Relaxed structures from a DFT study of Mg on Ga's site next to interstitial F in GaN (P63mc)

They can include metastable forms and reference structures, such as a clean host or a free molecule. Learned potentials proposed many of the starting structures, and made any amorphous part.

A periodic cell (FGa149MgN150), relaxed in DD-r2SCAN (18.4% exact exchange):
301
Lattice="15.8551 0 0 -7.9275 13.7309 0 0 0 15.4707" pbc="T T T"
Ga -1.588 4.562 0.028
Ga -3.187 7.33 0.029
Ga 0.004 7.321 0.045
Ga -1.6 10.08 0.029
Ga 1.597 10.078 0.028
Ga 7.926 10.071 -0.001
Ga -6.344 12.815 -0.001
Ga 1.593 4.546 0.05
Ga 3.202 7.331 0.05
N -0.001 1.824 1.94
N 3.171 1.826 1.941
N 6.342 1.83 1.942
N 9.512 1.831 1.942
N 12.683 1.829 1.941
N 4.76 4.575 1.94
N 7.928 4.577 1.942
N 11.096 4.576 1.939
N 6.346 7.325 1.941
N 9.511 7.325 1.941
N -4.762 10.072 1.94
N 4.761 10.073 1.94
N 7.927 10.07 1.943
N -6.344 12.815 1.943
N -3.174 12.816 1.941
N -0.001 12.818 1.939
N 3.172 12.817 1.941
N 6.342 12.815 1.942
N -1.588 4.573 1.965
N 1.588 4.566 1.981
N -3.176 7.324 1.966
N -0.001 7.323 1.976
N 3.182 7.326 1.981
N -1.589 10.073 1.965
N 1.588 10.073 1.965
Ga 1.585 0.913 2.578
Ga 4.757 0.914 2.577
Ga 7.927 0.917 2.578
Ga 11.098 0.916 2.576
Ga 14.268 0.913 2.578
Ga -0.004 3.647 2.585
Ga 3.184 3.652 2.583
Ga 6.345 3.66 2.579
Ga 9.511 3.661 2.578
Ga 12.675 3.656 2.579
Ga -1.588 6.407 2.597
Ga 1.588 6.406 2.598
Ga 4.771 6.401 2.583
Ga 7.929 6.407 2.577
Ga 11.089 6.403 2.579
Ga -3.182 9.16 2.582
Ga -0.001 9.156 2.597
Ga 3.181 9.164 2.585
Ga 6.343 9.155 2.578
Ga 9.51 9.155 2.577
Ga -4.759 11.902 2.577
Ga -1.587 11.91 2.579
Ga 1.585 11.91 2.579
Ga 4.757 11.902 2.578
Ga 7.926 11.9 2.578
N 1.585 0.915 4.522
N 4.757 0.915 4.52
N 7.927 0.917 4.522
N 11.097 0.916 4.519
N 14.267 0.914 4.521
N -0.005 3.648 4.515
N 3.184 3.653 4.518
N 6.344 3.66 4.522
N 9.511 3.661 4.522
N 12.673 3.656 4.517
N -1.586 6.408 4.543
N 1.584 6.409 4.544
N 4.77 6.4 4.518
N 7.928 6.407 4.52
N 11.088 6.402 4.517
N -3.182 9.16 4.515
N -0.001 9.153 4.543
N 3.18 9.164 4.515
N 6.342 9.154 4.522
N 9.51 9.154 4.521
N -4.759 11.902 4.521
N -1.587 11.912 4.517
N 1.585 11.912 4.517
N 4.756 11.902 4.521
N 7.926 11.901 4.522
Ga -1.59 4.559 5.138
Ga 1.588 4.554 5.128
Ga -3.19 7.33 5.136
Ga 3.192 7.332 5.128
Ga -1.601 10.082 5.136
Ga 1.598 10.082 5.138
Ga -0.002 1.824 5.161
Ga 3.173 1.826 5.159
Ga 6.342 1.831 5.157
Ga 9.512 1.831 5.157
Ga 12.681 1.828 5.157
Ga 4.76 4.575 5.162
Ga 7.927 4.577 5.157
Ga 11.095 4.575 5.159
Ga -0.002 7.324 5.194
Ga 6.347 7.324 5.159
Ga 9.508 7.324 5.157
Ga -4.764 10.073 5.159
Ga 4.762 10.074 5.161
Ga 7.926 10.07 5.157
Ga -6.344 12.816 5.157
Ga -3.174 12.819 5.157
Ga -0.001 12.819 5.159
Ga 3.172 12.819 5.157
Ga 6.341 12.816 5.158
N -0.002 1.824 7.103
N 3.172 1.822 7.1
N 6.341 1.831 7.101
N 9.512 1.831 7.101
N 12.681 1.823 7.099
N -1.594 4.54 7.068
N 1.591 4.529 7.052
N 4.755 4.577 7.105
N 7.926 4.577 7.101
N 11.097 4.577 7.103
N -3.211 7.338 7.066
N 3.215 7.342 7.052
N 6.349 7.326 7.1
N 9.504 7.327 7.098
N -4.765 10.074 7.101
N -1.619 10.096 7.066
N 1.614 10.095 7.068
N 4.761 10.074 7.103
N 7.925 10.072 7.1
N -6.345 12.816 7.1
N -3.179 12.821 7.098
N -0.001 12.816 7.103
N 3.176 12.821 7.099
N 6.341 12.816 7.101
N -0.003 7.325 7.175
Ga 1.68 6.353 7.635
Ga 1.584 0.914 7.737
Ga 4.755 0.916 7.737
Ga 7.926 0.917 7.736
Ga 11.097 0.916 7.737
Ga 14.268 0.914 7.737
Ga 3.174 3.649 7.74
Ga 12.677 3.648 7.739
Ga 0.001 3.659 7.73
Ga 6.342 3.661 7.737
Ga 9.511 3.661 7.736
Ga -1.677 6.358 7.67
Ga 4.769 6.411 7.74
Ga 7.926 6.408 7.737
Ga 11.081 6.41 7.738
Ga -3.179 9.158 7.73
Ga 3.174 9.154 7.73
Ga 6.343 9.156 7.737
Ga 9.508 9.156 7.736
Ga -0.003 9.258 7.67
Ga -4.761 11.903 7.736
Ga -1.596 11.914 7.738
Ga 1.593 11.913 7.739
Ga 4.757 11.902 7.737
Ga 7.926 11.901 7.734
N 1.747 6.314 9.516
Mg 0.001 7.322 9.541
N -1.721 6.338 9.579
N -0.007 9.306 9.579
N 1.582 0.914 9.682
N 4.756 0.916 9.68
N 7.927 0.918 9.68
N 11.098 0.916 9.68
N 14.271 0.915 9.682
N 3.182 3.636 9.684
N 12.673 3.64 9.682
N 0.002 3.669 9.679
N 6.344 3.66 9.681
N 9.51 3.66 9.68
N 4.784 6.41 9.684
N 7.927 6.408 9.68
N 11.069 6.41 9.681
N 3.165 9.148 9.679
N -3.174 9.156 9.676
N 6.341 9.157 9.682
N 9.508 9.158 9.681
N -4.763 11.902 9.681
N -1.603 11.924 9.681
N 1.598 11.92 9.682
N 4.758 11.899 9.682
N 7.925 11.901 9.679
Ga 0 1.841 10.31
Ga 3.171 1.824 10.313
Ga 6.341 1.83 10.311
Ga 9.513 1.831 10.311
Ga 12.682 1.825 10.312
Ga -1.597 4.592 10.292
Ga 1.602 4.6 10.29
Ga 4.755 4.577 10.306
Ga 7.927 4.578 10.311
Ga 11.098 4.578 10.306
Ga -3.173 7.31 10.291
Ga 3.159 7.297 10.289
Ga 6.348 7.326 10.313
Ga 9.503 7.327 10.312
Ga -4.756 10.069 10.31
Ga -1.576 10.077 10.291
Ga 1.566 10.072 10.292
Ga 4.747 10.064 10.31
Ga 7.924 10.073 10.312
Ga -6.347 12.816 10.312
Ga -3.179 12.822 10.312
Ga -0.002 12.815 10.306
Ga 3.175 12.82 10.312
Ga 6.342 12.815 10.312
F 0.347 7.121 11.35
N -0.001 1.84 12.26
N 3.168 1.827 12.26
N 6.341 1.83 12.257
N 9.513 1.831 12.257
N 12.684 1.828 12.259
N -1.586 4.586 12.257
N 1.588 4.595 12.266
N 4.755 4.578 12.259
N 7.927 4.578 12.257
N 11.099 4.579 12.257
N -3.175 7.323 12.256
N 3.156 7.312 12.266
N 6.344 7.327 12.26
N 9.506 7.328 12.259
N -4.756 10.069 12.259
N -1.588 10.073 12.256
N 1.577 10.065 12.257
N 4.747 10.065 12.26
N 7.924 10.072 12.258
N -6.346 12.816 12.258
N -3.179 12.819 12.259
N -0.002 12.814 12.257
N 3.173 12.817 12.259
N 6.341 12.816 12.258
N -0.007 7.327 12.75
Ga 1.582 0.916 12.89
Ga 4.756 0.917 12.891
Ga 7.927 0.916 12.888
Ga 11.097 0.916 12.891
Ga 14.271 0.916 12.889
Ga 0.002 3.67 12.894
Ga 3.174 3.651 12.889
Ga 6.342 3.661 12.888
Ga 9.512 3.661 12.888
Ga 12.68 3.654 12.887
Ga 4.767 6.41 12.889
Ga 7.926 6.407 12.891
Ga 11.083 6.41 12.887
Ga 3.164 9.147 12.894
Ga -3.173 9.155 12.893
Ga 6.34 9.157 12.89
Ga 9.51 9.157 12.89
Ga -4.762 11.901 12.89
Ga -1.595 11.912 12.887
Ga 1.59 11.908 12.887
Ga 4.756 11.898 12.889
Ga 7.925 11.901 12.891
Ga -1.691 6.355 12.979
Ga -0.007 9.271 12.979
Ga 1.706 6.338 13.058
N 1.585 0.914 14.835
N 4.759 0.914 14.835
N 7.928 0.915 14.833
N 11.097 0.916 14.835
N 14.269 0.915 14.834
N 0.002 3.666 14.846
N 3.172 3.657 14.839
N 6.344 3.66 14.834
N 9.513 3.661 14.833
N 12.686 3.661 14.836
N 4.761 6.409 14.839
N 7.929 6.406 14.835
N 11.098 6.41 14.836
N 3.168 9.149 14.846
N -3.17 9.153 14.843
N 6.342 9.155 14.835
N 9.511 9.155 14.835
N -4.759 11.901 14.835
N -1.588 11.899 14.836
N 1.586 11.898 14.836
N 4.756 11.901 14.834
N 7.926 11.901 14.836
N -1.6 6.402 14.902
N -0.003 9.169 14.901
N 1.619 6.388 14.958
Ga -0.001 1.826 15.468
Ga 3.173 1.824 15.469
Ga 6.343 1.83 15.469
Ga 9.512 1.831 15.468
Ga 12.683 1.828 15.468
Ga 4.76 4.575 15.468
Ga 7.928 4.576 15.469
Ga 11.097 4.576 15.467
Ga 6.349 7.324 15.469
Ga 9.51 7.324 15.468
Ga -4.762 10.072 15.468
Ga 4.76 10.072 15.468
Ga -3.174 12.817 15.468
Ga 0 12.817 15.467
Ga 3.172 12.817 15.468
Ga 6.341 12.816 15.469

A periodic cell (FGa149MgN150, charge -1, net moment 1 μB), relaxed in DD-r2SCAN (18.4% exact exchange):
301
Lattice="15.8551 0 0 -7.9275 13.7309 0 0 0 15.4707" pbc="T T T"
Ga 0 1.833 0
Ga 3.172 1.831 0.001
Ga 12.685 1.832 0
Ga -1.584 4.577 0
Ga 1.585 4.577 -0.001
Ga 4.755 4.563 0.013
Ga 7.935 4.568 0.014
Ga 11.104 4.572 0.001
Ga -3.16 7.325 0.005
Ga 0 7.324 0.001
Ga 3.158 7.33 0.013
Ga 9.535 7.326 0.012
Ga 4.752 10.081 0.014
Ga 7.941 10.087 0.012
Ga -6.335 12.825 0.005
Ga 6.34 12.823 0.001
N 0 1.832 1.946
N 3.171 1.831 1.945
N 6.341 1.826 1.938
N 9.513 1.827 1.939
N 12.684 1.831 1.945
N -1.585 4.577 1.946
N 1.585 4.577 1.944
N 11.102 4.573 1.943
N -3.164 7.326 1.948
N 0 7.324 1.945
N 6.341 7.323 1.94
N -4.749 10.074 1.94
N -1.585 10.071 1.943
N 1.581 10.072 1.938
N -6.337 12.821 1.948
N -3.17 12.816 1.943
N -0.001 12.815 1.942
N 3.167 12.818 1.939
N 6.34 12.822 1.943
N 4.754 4.572 1.952
N 7.929 4.569 1.955
N 3.165 7.324 1.952
N 9.523 7.325 1.955
N 4.749 10.075 1.955
N 7.934 10.077 1.955
Ga 1.586 0.918 2.582
Ga 4.757 0.914 2.578
Ga 7.927 0.915 2.575
Ga 11.098 0.915 2.576
Ga 14.269 0.917 2.581
Ga 0 3.662 2.58
Ga 3.168 3.66 2.582
Ga 6.34 3.655 2.576
Ga 9.519 3.656 2.575
Ga 12.685 3.661 2.581
Ga -1.584 6.408 2.582
Ga 1.582 6.407 2.582
Ga 4.759 6.409 2.575
Ga 7.928 6.409 2.571
Ga 11.106 6.405 2.575
Ga -3.17 9.156 2.58
Ga -0.001 9.155 2.578
Ga 3.164 9.156 2.576
Ga 6.343 9.154 2.571
Ga 9.521 9.159 2.573
Ga -4.755 11.901 2.58
Ga -1.586 11.9 2.578
Ga 1.584 11.901 2.575
Ga 4.755 11.909 2.575
Ga 7.928 11.909 2.575
N 1.584 0.917 4.524
N 4.754 0.913 4.521
N 7.926 0.914 4.519
N 11.098 0.916 4.519
N 14.269 0.917 4.525
N -0.001 3.661 4.524
N 3.166 3.66 4.522
N 6.334 3.652 4.51
N 9.522 3.654 4.511
N 12.685 3.66 4.525
N -1.585 6.407 4.524
N 1.581 6.405 4.522
N 4.755 6.407 4.52
N 7.927 6.405 4.516
N 11.107 6.402 4.514
N -3.171 9.153 4.522
N -0.004 9.154 4.521
N 3.158 9.153 4.51
N 6.339 9.155 4.516
N 9.52 9.159 4.507
N -4.758 11.901 4.522
N -1.588 11.899 4.522
N 1.583 11.9 4.519
N 4.754 11.913 4.511
N 7.926 11.911 4.514
Ga 4.756 4.574 5.15
Ga 7.928 4.561 5.126
Ga 3.168 7.324 5.15
Ga 9.522 7.327 5.133
Ga 4.743 10.078 5.126
Ga 7.935 10.076 5.133
Ga -0.001 1.831 5.16
Ga 3.17 1.83 5.159
Ga 6.34 1.827 5.157
Ga 9.513 1.828 5.156
Ga 12.682 1.83 5.159
Ga -1.587 4.577 5.16
Ga 1.584 4.576 5.16
Ga 11.098 4.577 5.16
Ga -3.172 7.322 5.16
Ga -0.002 7.323 5.159
Ga 6.342 7.323 5.162
Ga -4.757 10.069 5.16
Ga -1.589 10.068 5.159
Ga 1.58 10.07 5.157
Ga -6.344 12.816 5.16
Ga -3.174 12.814 5.159
Ga -0.002 12.815 5.156
Ga 3.168 12.817 5.156
Ga 6.341 12.815 5.16
N 7.927 4.531 7.047
N 4.717 10.093 7.047
N -0.002 1.83 7.103
N 3.169 1.827 7.101
N 6.337 1.821 7.098
N 9.512 1.822 7.096
N 12.682 1.83 7.102
N -1.587 4.576 7.103
N 1.583 4.576 7.102
N 4.753 4.565 7.087
N 11.095 4.577 7.101
N -3.171 7.322 7.101
N -0.005 7.324 7.101
N 3.159 7.327 7.087
N 6.344 7.325 7.112
N 9.535 7.332 7.058
N -4.756 10.07 7.099
N -1.59 10.068 7.101
N 1.574 10.071 7.098
N 7.946 10.085 7.058
N -6.343 12.817 7.101
N -3.175 12.813 7.101
N -0.005 12.813 7.099
N 3.162 12.82 7.096
N 6.34 12.813 7.101
Ga 1.583 0.912 7.738
Ga 4.753 0.911 7.736
Ga 7.925 0.913 7.734
Ga 11.095 0.914 7.736
Ga 14.268 0.912 7.738
Ga -0.002 3.661 7.738
Ga 3.17 3.658 7.737
Ga 6.342 3.657 7.726
Ga 9.511 3.654 7.735
Ga 12.68 3.662 7.738
Ga -1.59 6.408 7.738
Ga 1.581 6.409 7.737
Ga 4.735 6.396 7.728
Ga 7.974 6.364 7.664
Ga 11.092 6.412 7.748
Ga 9.505 9.15 7.734
Ga -3.177 9.152 7.738
Ga -0.006 9.154 7.736
Ga 3.167 9.157 7.726
Ga 6.327 9.216 7.664
Ga -4.762 11.896 7.738
Ga -1.59 11.898 7.735
Ga 1.582 11.9 7.734
Ga 4.748 11.903 7.735
Ga 7.928 11.893 7.748
N 8.066 6.262 9.529
N 6.285 9.348 9.529
N 1.584 0.915 9.68
N 4.753 0.908 9.68
N 7.923 0.908 9.679
N 11.097 0.915 9.679
N 14.269 0.919 9.681
N 3.16 3.645 9.678
N 6.335 3.645 9.672
N 9.534 3.619 9.676
N -0.003 3.661 9.681
N 12.686 3.66 9.681
N -1.587 6.407 9.68
N 1.565 6.408 9.678
N 4.685 6.367 9.654
N 11.113 6.41 9.687
N -3.173 9.154 9.682
N -0.009 9.155 9.681
N 3.153 9.157 9.672
N 9.511 9.153 9.669
N -4.758 11.899 9.682
N -1.591 11.898 9.679
N 1.576 11.901 9.679
N 4.73 11.94 9.676
N 7.936 11.912 9.687
Mg 6.401 7.358 9.936
Ga -0.001 1.829 10.312
Ga 3.167 1.825 10.31
Ga 6.338 1.827 10.31
Ga 9.515 1.817 10.313
Ga 12.682 1.83 10.31
Ga -1.588 4.578 10.312
Ga 1.586 4.577 10.308
Ga 4.75 4.581 10.296
Ga 7.943 4.56 10.28
Ga 11.093 4.582 10.307
Ga -3.176 7.321 10.316
Ga -0.008 7.324 10.31
Ga 3.171 7.317 10.296
Ga 9.461 7.303 10.324
Ga 7.883 10.035 10.324
Ga -4.774 10.06 10.307
Ga -1.594 10.068 10.313
Ga 1.58 10.068 10.31
Ga 4.749 10.092 10.28
Ga -6.347 12.813 10.316
Ga -3.177 12.81 10.313
Ga -0.007 12.812 10.312
Ga 3.16 12.825 10.313
Ga 6.343 12.809 10.307
F 7.568 8.031 11.188
N 7.929 4.588 12.247
N 4.766 10.065 12.247
N 0 1.833 12.259
N 3.171 1.825 12.257
N 6.343 1.834 12.258
N 9.511 1.828 12.261
N 12.682 1.83 12.256
N -1.584 4.577 12.259
N 1.582 4.576 12.258
N 4.741 4.553 12.253
N 11.107 4.568 12.259
N -3.149 7.324 12.263
N -0.005 7.327 12.257
N 3.142 7.322 12.253
N 9.585 7.295 12.307
N -4.755 10.071 12.258
N -1.584 10.072 12.259
N 1.588 10.069 12.258
N 7.939 10.147 12.307
N -6.33 12.835 12.263
N -3.169 12.816 12.259
N -0.002 12.815 12.258
N 3.167 12.816 12.261
N 6.338 12.828 12.259
N 6.27 7.282 12.765
Ga 1.588 0.921 12.893
Ga 4.758 0.915 12.889
Ga 7.926 0.916 12.889
Ga 11.098 0.916 12.891
Ga 14.266 0.92 12.889
Ga 3.161 3.645 12.889
Ga -0.002 3.661 12.89
Ga 6.346 3.672 12.885
Ga 9.514 3.664 12.883
Ga 12.686 3.657 12.889
Ga 4.643 6.343 12.928
Ga -1.58 6.407 12.893
Ga 1.565 6.408 12.889
Ga 7.989 6.4 12.94
Ga 11.138 6.396 12.909
Ga -3.173 9.154 12.888
Ga 0.001 9.156 12.889
Ga 3.181 9.153 12.885
Ga 6.365 9.212 12.94
Ga 9.507 9.151 12.886
Ga -4.758 11.899 12.888
Ga -1.587 11.9 12.89
Ga 1.584 11.899 12.889
Ga 4.759 11.901 12.883
Ga 7.937 11.941 12.909
N 1.587 0.923 14.839
N 4.757 0.916 14.836
N 7.928 0.914 14.834
N 11.1 0.917 14.836
N 14.27 0.921 14.836
N 0.001 3.662 14.837
N 3.169 3.659 14.837
N 6.345 3.664 14.836
N 9.517 3.658 14.834
N 12.689 3.659 14.836
N -1.579 6.406 14.839
N 1.581 6.408 14.837
N -3.167 9.154 14.836
N 0 9.154 14.836
N 3.174 9.156 14.836
N 9.517 9.156 14.845
N -4.755 11.904 14.836
N -1.585 11.901 14.836
N 1.584 11.901 14.834
N 4.755 11.906 14.834
N 4.731 6.393 14.877
N 7.958 6.395 14.892
N 11.121 6.401 14.857
N 6.346 9.187 14.892
N 7.932 11.923 14.857
Ga 6.343 1.831 15.464
Ga 9.514 1.83 15.465
Ga 6.347 7.327 15.458
Ga -4.753 10.072 15.466
Ga -1.585 10.07 15.469
Ga 1.585 10.071 15.464
Ga -3.17 12.816 15.469
Ga 0 12.816 15.468
Ga 3.17 12.818 15.465

A periodic cell (FGa149MgN150, charge -2), relaxed in DD-r2SCAN (18.4% exact exchange):
301
Lattice="15.8551 0 0 -7.9275 13.7309 0 0 0 15.4707" pbc="T T T"
Ga -0.001 1.831 0.001
Ga 3.169 1.83 0.002
Ga 12.684 1.831 0.001
Ga -1.586 4.576 0.001
Ga 1.584 4.576 0.001
Ga 4.749 4.566 0.011
Ga 11.101 4.57 0.003
Ga -3.165 7.323 0.005
Ga -0.002 7.323 0.002
Ga 3.157 7.323 0.011
Ga -6.339 12.822 0.005
Ga 6.337 12.821 0.003
N -0.001 1.831 1.948
N 3.17 1.829 1.948
N 6.341 1.826 1.94
N 9.512 1.827 1.941
N 12.683 1.831 1.947
N -1.586 4.576 1.948
N 1.583 4.576 1.948
N 7.927 4.569 1.943
N 11.101 4.571 1.947
N -3.165 7.324 1.948
N -0.002 7.323 1.948
N 6.338 7.321 1.926
N 9.518 7.323 1.938
N -4.752 10.073 1.938
N -1.585 10.071 1.942
N 1.58 10.072 1.94
N 4.749 10.074 1.943
N 7.929 10.075 1.938
N -6.338 12.821 1.948
N -3.17 12.816 1.942
N -0.001 12.815 1.943
N 3.167 12.817 1.941
N 6.338 12.821 1.947
N 4.752 4.567 1.954
N 3.16 7.325 1.954
Ga 1.585 0.916 2.583
Ga 4.756 0.915 2.578
Ga 7.926 0.915 2.576
Ga 11.097 0.915 2.578
Ga 14.268 0.916 2.583
Ga -0.001 3.662 2.583
Ga 3.169 3.66 2.584
Ga 6.341 3.658 2.574
Ga 9.513 3.659 2.573
Ga 12.683 3.661 2.583
Ga -1.586 6.408 2.583
Ga 1.583 6.407 2.584
Ga 4.758 6.409 2.566
Ga 7.923 6.41 2.558
Ga 11.098 6.407 2.57
Ga 6.342 9.15 2.558
Ga -3.171 9.155 2.574
Ga -0.001 9.155 2.578
Ga 3.167 9.156 2.574
Ga 9.513 9.154 2.562
Ga -4.756 11.9 2.574
Ga -1.586 11.9 2.576
Ga 1.584 11.9 2.576
Ga 4.754 11.902 2.573
Ga 7.926 11.901 2.57
N 1.585 0.917 4.526
N 4.755 0.915 4.521
N 7.927 0.915 4.52
N 11.098 0.916 4.521
N 14.269 0.917 4.526
N -0.001 3.662 4.527
N 3.167 3.66 4.525
N 6.337 3.655 4.511
N 9.519 3.656 4.512
N 12.685 3.661 4.526
N -1.585 6.407 4.526
N 1.582 6.406 4.525
N 4.754 6.407 4.51
N 7.927 6.405 4.502
N 11.104 6.404 4.51
N -3.167 9.153 4.515
N -0.001 9.154 4.521
N 3.162 9.154 4.511
N 6.339 9.156 4.502
N 9.518 9.158 4.5
N -4.756 11.905 4.515
N -1.586 11.9 4.521
N 1.584 11.901 4.52
N 4.754 11.909 4.512
N 7.927 11.908 4.51
Ga 7.926 4.571 5.135
Ga 9.514 7.324 5.137
Ga -4.754 10.071 5.144
Ga 4.751 10.072 5.135
Ga 7.928 10.07 5.137
Ga -0.001 1.831 5.163
Ga 3.171 1.832 5.162
Ga 6.341 1.832 5.158
Ga 9.513 1.832 5.157
Ga 12.683 1.831 5.162
Ga -1.586 4.577 5.163
Ga 1.586 4.578 5.164
Ga 4.758 4.58 5.154
Ga 11.096 4.579 5.158
Ga -3.174 7.323 5.157
Ga 0 7.323 5.162
Ga 3.174 7.324 5.154
Ga 6.342 7.324 5.152
Ga -1.586 10.069 5.158
Ga 1.586 10.069 5.158
Ga -6.344 12.814 5.157
Ga -3.172 12.816 5.158
Ga 0 12.816 5.158
Ga 3.171 12.815 5.157
Ga 6.342 12.813 5.158
N 0 1.831 7.104
N 3.171 1.83 7.103
N 6.341 1.825 7.099
N 9.514 1.826 7.097
N 12.684 1.831 7.104
N 7.927 4.546 7.056
N -1.586 4.577 7.104
N 1.585 4.577 7.105
N 4.757 4.573 7.089
N 11.097 4.578 7.099
N -3.17 7.324 7.097
N -0.001 7.324 7.103
N 3.167 7.326 7.089
N 6.344 7.325 7.082
N 9.525 7.328 7.061
N -4.738 10.081 7.074
N -1.583 10.071 7.099
N 1.58 10.072 7.099
N 4.729 10.085 7.056
N 7.938 10.078 7.061
N -6.341 12.817 7.097
N -3.169 12.818 7.099
N -0.001 12.815 7.1
N 3.166 12.819 7.097
N 6.342 12.814 7.099
Ga 1.586 0.912 7.74
Ga 4.757 0.916 7.738
Ga 7.927 0.917 7.736
Ga 11.097 0.915 7.738
Ga 14.269 0.91 7.74
Ga 0.001 3.663 7.742
Ga 3.178 3.666 7.742
Ga 6.344 3.666 7.733
Ga 9.507 3.662 7.737
Ga 12.679 3.665 7.74
Ga -1.588 6.41 7.74
Ga 1.592 6.412 7.742
Ga 7.942 6.386 7.711
Ga 11.087 6.416 7.745
Ga -3.173 9.155 7.734
Ga 0 9.155 7.738
Ga 3.175 9.154 7.733
Ga 6.33 9.179 7.711
Ga 9.522 9.159 7.71
Ga -4.757 11.899 7.734
Ga -1.587 11.9 7.735
Ga 1.586 11.9 7.736
Ga 4.754 11.895 7.737
Ga 7.928 11.887 7.745
Ga 4.761 6.411 7.753
N 8.037 6.269 9.568
N 9.58 9.193 9.612
N 6.276 9.319 9.568
N 1.586 0.919 9.682
N 4.757 0.913 9.681
N 7.926 0.91 9.681
N 11.099 0.916 9.68
N 14.27 0.92 9.682
N 3.163 3.647 9.682
N 6.333 3.643 9.675
N 9.537 3.62 9.676
N -0.001 3.662 9.684
N 12.688 3.661 9.682
N -1.583 6.408 9.682
N 1.569 6.409 9.682
N 4.692 6.371 9.655
N 11.123 6.408 9.68
N -3.152 9.156 9.677
N -0.002 9.156 9.681
N 3.15 9.156 9.675
N -4.745 11.917 9.677
N -1.585 11.901 9.68
N 1.58 11.902 9.681
N 4.732 11.943 9.676
N 7.939 11.922 9.68
Ga 0.001 1.83 10.314
Ga 3.17 1.83 10.314
Ga 6.339 1.833 10.313
Ga 9.517 1.821 10.316
Ga 12.684 1.831 10.311
Ga -1.586 4.579 10.314
Ga 1.59 4.58 10.312
Ga 4.754 4.594 10.309
Ga 7.942 4.56 10.288
Ga 11.093 4.585 10.31
Ga -3.174 7.323 10.316
Ga -0.002 7.323 10.314
Ga 3.184 7.313 10.309
Mg 6.379 7.345 10.308
Ga 9.474 7.324 10.309
Ga 7.908 10.036 10.309
Ga -4.749 10.074 10.295
Ga -1.583 10.069 10.314
Ga 1.585 10.067 10.313
Ga 4.749 10.091 10.288
Ga -6.344 12.814 10.316
Ga -3.17 12.818 10.314
Ga -0.002 12.815 10.314
Ga 3.164 12.825 10.316
Ga 6.346 12.808 10.31
F 7.874 8.208 11.039
N -0.001 1.834 12.262
N 3.171 1.828 12.26
N 6.341 1.829 12.261
N 9.513 1.826 12.263
N 12.682 1.83 12.258
N -1.584 4.576 12.262
N 1.581 4.575 12.261
N 4.739 4.558 12.264
N 7.929 4.571 12.251
N 11.111 4.561 12.26
N -3.149 7.321 12.264
N -0.003 7.325 12.26
N 3.145 7.319 12.264
N 9.595 7.276 12.321
N -4.755 10.071 12.25
N -1.585 10.071 12.261
N 1.583 10.07 12.261
N 4.752 10.075 12.251
N 7.927 10.164 12.321
N -6.334 12.836 12.264
N -3.17 12.816 12.261
N -0.002 12.815 12.26
N 3.167 12.818 12.263
N 6.334 12.835 12.26
N 6.257 7.274 12.446
Ga 1.588 0.922 12.893
Ga 4.756 0.916 12.89
Ga 7.926 0.917 12.889
Ga 11.098 0.915 12.892
Ga 14.265 0.92 12.89
Ga 0 3.662 12.892
Ga 3.168 3.655 12.891
Ga 6.342 3.674 12.882
Ga 9.509 3.669 12.884
Ga 12.686 3.656 12.89
Ga -1.579 6.408 12.893
Ga 1.578 6.409 12.891
Ga 4.717 6.385 12.934
Ga 7.913 6.43 12.881
Ga 11.132 6.388 12.916
Ga 3.181 9.148 12.882
Ga 6.353 9.131 12.881
Ga 9.492 9.143 12.869
Ga -3.179 9.151 12.885
Ga 0 9.154 12.89
Ga -4.763 11.896 12.885
Ga -1.587 11.899 12.89
Ga 1.586 11.898 12.889
Ga 4.761 11.894 12.884
Ga 7.927 11.94 12.915
N 1.585 0.92 14.841
N 4.755 0.915 14.838
N 7.926 0.913 14.836
N 11.099 0.916 14.839
N 14.268 0.921 14.839
N -0.002 3.661 14.84
N 3.163 3.654 14.841
N 6.338 3.66 14.837
N 9.516 3.658 14.836
N 12.688 3.658 14.839
N -1.582 6.405 14.841
N 1.574 6.405 14.841
N -3.17 9.153 14.836
N -0.002 9.153 14.838
N 3.167 9.153 14.837
N 9.515 9.155 14.837
N -4.757 11.902 14.836
N -1.586 11.9 14.837
N 1.583 11.901 14.836
N 4.754 11.905 14.836
N 4.717 6.385 14.891
N 7.939 6.398 14.855
N 11.121 6.396 14.864
N 6.338 9.169 14.855
N 7.928 11.926 14.864
Ga 6.334 7.319 15.429
Ga 6.341 1.833 15.465
Ga 9.512 1.831 15.465
Ga 7.928 4.579 15.465
Ga 9.517 7.32 15.455
Ga -4.762 10.067 15.46
Ga -1.588 10.069 15.466
Ga 1.586 10.068 15.465
Ga 4.758 10.07 15.465
Ga 7.926 10.076 15.455
Ga -3.173 12.815 15.466
Ga -0.001 12.815 15.468
Ga 3.171 12.815 15.465
